Relaxed structures from a DFT study of CH3CCH2 adsorbed on Si-terminated C54-TiSi2(111)

They can include metastable forms and reference structures, such as a clean host or a free molecule. Learned potentials proposed many of the starting structures, and made any amorphous part.

A slab (C3H5Si48Ti24), relaxed in rev-vdW-DF2 with the first 30 atoms held:
80
Lattice="11.8869 0 0 -3.2621 11.4608 0 0 0 22.5" pbc="T T F"
Si 0.07 2.651 6
Si 6.014 2.651 6
Si 2.945 6.471 6
Si 8.889 6.471 6
Si -0.123 10.292 6
Si 5.82 10.292 6
Si 3.042 1.896 6.934
Si 8.986 1.896 6.934
Si -0.026 5.716 6.934
Si 5.917 5.716 6.934
Si 2.849 9.536 6.934
Si 8.792 9.536 6.934
Ti 5.072 0.384 7.256
Ti 11.016 0.384 7.256
Ti 2.004 4.204 7.256
Ti 7.947 4.204 7.256
Ti -1.065 8.024 7.256
Ti 4.879 8.024 7.256
Ti -0.968 3.448 8.19
Ti 4.975 3.448 8.19
Ti 1.907 7.269 8.19
Ti 7.85 7.269 8.19
Ti -1.162 11.089 8.19
Ti 4.782 11.089 8.19
Si 1.062 1.936 8.512
Si 7.005 1.936 8.512
Si 3.937 5.757 8.512
Si 9.88 5.757 8.512
Si 0.868 9.577 8.512
Si 6.812 9.577 8.512
Si 9.936 1.21 9.449
Si 4.011 1.213 9.46
Si 0.919 5.031 9.451
Si 6.874 5.029 9.455
Si -2.144 8.85 9.457
Si 3.804 8.845 9.459
Si 8.871 3.453 9.718
Si -0.146 7.275 9.73
Si 5.797 7.271 9.728
Si 2.736 11.091 9.737
Si 8.66 11.094 9.715
Si 2.894 3.445 9.758
Si 5.935 2.707 10.508
Si 2.828 6.501 10.524
Si 8.762 6.531 10.538
Si -0.23 10.325 10.537
Si 5.687 10.339 10.545
Si -0.027 2.737 10.617
Ti 1.989 1.159 11.075
Ti 7.951 1.192 11.143
Ti -1.101 5.017 11.078
Ti 4.885 4.993 11.14
Ti 1.802 8.806 11.129
Ti 7.734 8.823 11.122
Ti 10.866 0.412 11.888
Ti 4.938 0.452 11.895
Ti 7.843 4.26 11.889
Ti -1.204 8.082 11.897
Ti 4.756 8.088 11.891
Ti 1.855 4.216 12.004
Si 9.883 2.77 12.227
Si 0.731 6.547 12.245
Si -2.316 10.366 12.22
Si 6.702 6.561 12.257
Si 3.619 10.383 12.256
Si 3.746 2.718 12.36
Si 6.112 2.64 12.864
Si 9.044 6.416 12.896
Si 3.051 6.495 12.869
Si 5.958 10.237 12.913
Si 0.015 10.258 12.9
Si 0.321 2.222 13.035
C 1.216 3.459 14.037
C 2.685 3.29 14.093
H 2.998 2.284 14.44
H 3.208 4.053 14.689
H -0.497 4.565 14.795
C 0.54 4.326 15.075
H 1.078 5.282 15.208
H 0.519 3.82 16.056

A slab (C3H5Si48Ti24), relaxed in rev-vdW-DF2 with the first 30 atoms held:
80
Lattice="11.8869 0 0 -3.2621 11.4608 0 0 0 22.5" pbc="T T F"
Si 0.07 2.651 6
Si 6.014 2.651 6
Si 2.945 6.471 6
Si 8.889 6.471 6
Si -0.123 10.292 6
Si 5.82 10.292 6
Si 3.042 1.896 6.934
Si 8.986 1.896 6.934
Si -0.026 5.716 6.934
Si 5.917 5.716 6.934
Si 2.849 9.536 6.934
Si 8.792 9.536 6.934
Ti 5.072 0.384 7.256
Ti 11.016 0.384 7.256
Ti 2.004 4.204 7.256
Ti 7.947 4.204 7.256
Ti -1.065 8.024 7.256
Ti 4.879 8.024 7.256
Ti -0.968 3.448 8.19
Ti 4.975 3.448 8.19
Ti 1.907 7.269 8.19
Ti 7.85 7.269 8.19
Ti -1.162 11.089 8.19
Ti 4.782 11.089 8.19
Si 1.062 1.936 8.512
Si 7.005 1.936 8.512
Si 3.937 5.757 8.512
Si 9.88 5.757 8.512
Si 0.868 9.577 8.512
Si 6.812 9.577 8.512
Si -2.145 8.85 9.449
Si 3.988 1.21 9.451
Si 9.942 1.208 9.455
Si 0.925 5.029 9.457
Si 6.873 5.024 9.459
Si 3.818 8.853 9.46
Si 2.922 3.455 9.73
Si 8.866 3.45 9.728
Si -0.159 7.273 9.715
Si 5.805 7.27 9.737
Si 8.678 11.093 9.717
Si 2.701 11.085 9.758
Si -0.056 2.71 10.538
Si 5.897 2.679 10.524
Si 2.839 6.504 10.537
Si 8.755 6.518 10.545
Si 5.741 10.346 10.508
Si -0.221 10.377 10.617
Ti 1.968 1.196 11.078
Ti 7.954 1.172 11.14
Ti -1.084 5.002 11.122
Ti 4.87 4.984 11.129
Ti 1.795 8.799 11.075
Ti 7.758 8.832 11.143
Ti 10.912 0.438 11.888
Ti 1.865 4.261 11.897
Ti 7.824 4.266 11.891
Ti -1.214 8.052 11.889
Ti 4.744 8.091 11.895
Ti 4.924 0.395 12.004
Si 3.799 2.726 12.244
Si 0.753 6.545 12.221
Si -2.196 10.41 12.228
Si 9.772 2.74 12.257
Si 6.688 6.561 12.256
Si 3.553 10.357 12.359
Si 0.227 2.593 12.897
Si 6.12 2.674 12.869
Si 3.085 6.435 12.901
Si 9.027 6.416 12.914
Si 5.919 10.279 12.864
Si 0.13 9.862 13.035
C 1.025 11.096 14.039
C 2.494 10.928 14.093
H 2.807 9.922 14.439
H 6.279 0.23 14.689
H 2.573 0.734 14.808
C 3.614 0.502 15.08
H 4.146 1.461 15.208
H 0.341 11.456 16.061

A slab (C3H5Si48Ti24), relaxed in rev-vdW-DF2 with the first 30 atoms held:
80
Lattice="11.8869 0 0 -3.2621 11.4608 0 0 0 22.5" pbc="T T F"
Si 0.07 2.651 6
Si 6.014 2.651 6
Si 2.945 6.471 6
Si 8.889 6.471 6
Si -0.123 10.292 6
Si 5.82 10.292 6
Si 3.042 1.896 6.934
Si 8.986 1.896 6.934
Si -0.026 5.716 6.934
Si 5.917 5.716 6.934
Si 2.849 9.536 6.934
Si 8.792 9.536 6.934
Ti 5.072 0.384 7.256
Ti 11.016 0.384 7.256
Ti 2.004 4.204 7.256
Ti 7.947 4.204 7.256
Ti -1.065 8.024 7.256
Ti 4.879 8.024 7.256
Ti -0.968 3.448 8.19
Ti 4.975 3.448 8.19
Ti 1.907 7.269 8.19
Ti 7.85 7.269 8.19
Ti -1.162 11.089 8.19
Ti 4.782 11.089 8.19
Si 1.062 1.936 8.512
Si 7.005 1.936 8.512
Si 3.937 5.757 8.512
Si 9.88 5.757 8.512
Si 0.868 9.577 8.512
Si 6.812 9.577 8.512
Si 3.799 8.85 9.449
Si 3.999 1.209 9.455
Si 9.931 1.21 9.451
Si 0.929 5.025 9.46
Si 6.868 5.029 9.457
Si -2.126 8.853 9.46
Si 2.922 3.451 9.728
Si 8.866 3.455 9.73
Si -0.139 7.271 9.737
Si 5.785 7.274 9.715
Si 2.734 11.093 9.718
Si 8.644 11.085 9.758
Si -0.047 2.68 10.524
Si 5.887 2.711 10.538
Si 2.812 6.519 10.545
Si 8.782 6.505 10.537
Si -0.202 10.347 10.508
Si 5.723 10.378 10.617
Ti 2.01 1.173 11.14
Ti 7.911 1.196 11.078
Ti -1.073 4.985 11.129
Ti 4.859 5.003 11.122
Ti 1.814 8.832 11.143
Ti 7.739 8.8 11.076
Ti 4.968 0.44 11.889
Ti 1.881 4.268 11.891
Ti 7.808 4.262 11.897
Ti -1.199 8.093 11.895
Ti 4.73 8.053 11.889
Ti 10.867 0.396 12.004
Si 9.742 2.727 12.244
Si 6.696 6.546 12.221
Si 3.747 10.411 12.227
Si 3.827 2.74 12.258
Si 0.744 6.562 12.256
Si -2.392 10.359 12.36
Si 6.169 2.595 12.896
Si 0.176 2.675 12.869
Si 3.083 6.417 12.913
Si 9.027 6.438 12.9
Si -0.025 10.28 12.863
Si 6.071 9.863 13.035
C 6.967 11.1 14.038
C 8.435 10.931 14.093
H 8.748 9.924 14.439
H 0.333 0.232 14.69
H 8.516 0.746 14.797
C 9.553 0.508 15.075
H 10.091 1.464 15.206
H 9.534 0.004 16.057

A slab (C3H5Si48Ti24), relaxed in rev-vdW-DF2 with the first 30 atoms held:
80
Lattice="11.8869 0 0 -3.2621 11.4608 0 0 0 22.5" pbc="T T F"
Si 0.07 2.651 6
Si 6.014 2.651 6
Si 2.945 6.471 6
Si 8.889 6.471 6
Si -0.123 10.292 6
Si 5.82 10.292 6
Si 3.042 1.896 6.934
Si 8.986 1.896 6.934
Si -0.026 5.716 6.934
Si 5.917 5.716 6.934
Si 2.849 9.536 6.934
Si 8.792 9.536 6.934
Ti 5.072 0.384 7.256
Ti 11.016 0.384 7.256
Ti 2.004 4.204 7.256
Ti 7.947 4.204 7.256
Ti -1.065 8.024 7.256
Ti 4.879 8.024 7.256
Ti -0.968 3.448 8.19
Ti 4.975 3.448 8.19
Ti 1.907 7.269 8.19
Ti 7.85 7.269 8.19
Ti -1.162 11.089 8.19
Ti 4.782 11.089 8.19
Si 1.062 1.936 8.512
Si 7.005 1.936 8.512
Si 3.937 5.757 8.512
Si 9.88 5.757 8.512
Si 0.868 9.577 8.512
Si 6.812 9.577 8.512
Si -2.127 8.854 9.441
Si 3.793 8.855 9.44
Si 3.992 1.214 9.46
Si 9.93 1.213 9.456
Si 0.925 5.027 9.457
Si 6.866 5.034 9.466
Si 2.916 3.447 9.728
Si 8.868 3.463 9.739
Si -0.144 7.271 9.731
Si 2.72 11.102 9.71
Si 8.662 11.09 9.728
Si 5.78 7.291 9.759
Si -0.049 2.696 10.537
Si 5.902 2.697 10.539
Si 2.824 6.514 10.51
Si 8.809 6.521 10.507
Si -0.245 10.341 10.538
Si 5.73 10.336 10.625
Ti 1.99 1.176 11.127
Ti 7.933 1.176 11.127
Ti -1.074 4.998 11.126
Ti 4.852 4.984 11.111
Ti 1.776 8.8 11.119
Ti 7.784 8.808 11.092
Ti 4.938 0.446 11.896
Ti 10.873 0.449 11.9
Ti 1.85 4.264 11.89
Ti 7.807 4.285 11.904
Ti -1.214 8.105 11.874
Ti 4.79 8.11 12.005
Si 3.64 10.383 12.083
Si 3.804 2.749 12.256
Si 9.742 2.746 12.253
Si 0.701 6.561 12.292
Si -2.333 10.386 12.277
Si 6.636 6.553 12.356
Si 3.027 6.439 12.85
Si 0.187 2.61 12.9
Si 6.136 2.632 12.9
Si 9.034 6.412 12.854
Si 0.014 10.249 12.893
Si 6.255 10.2 13.068
C 5.319 8.915 14.028
C 5.926 7.561 14.071
H 6.989 7.601 14.377
H 5.383 6.854 14.715
H 3.864 10.252 14.96
C 4.371 9.293 15.149
H 3.589 8.526 15.28
H 4.917 9.386 16.104
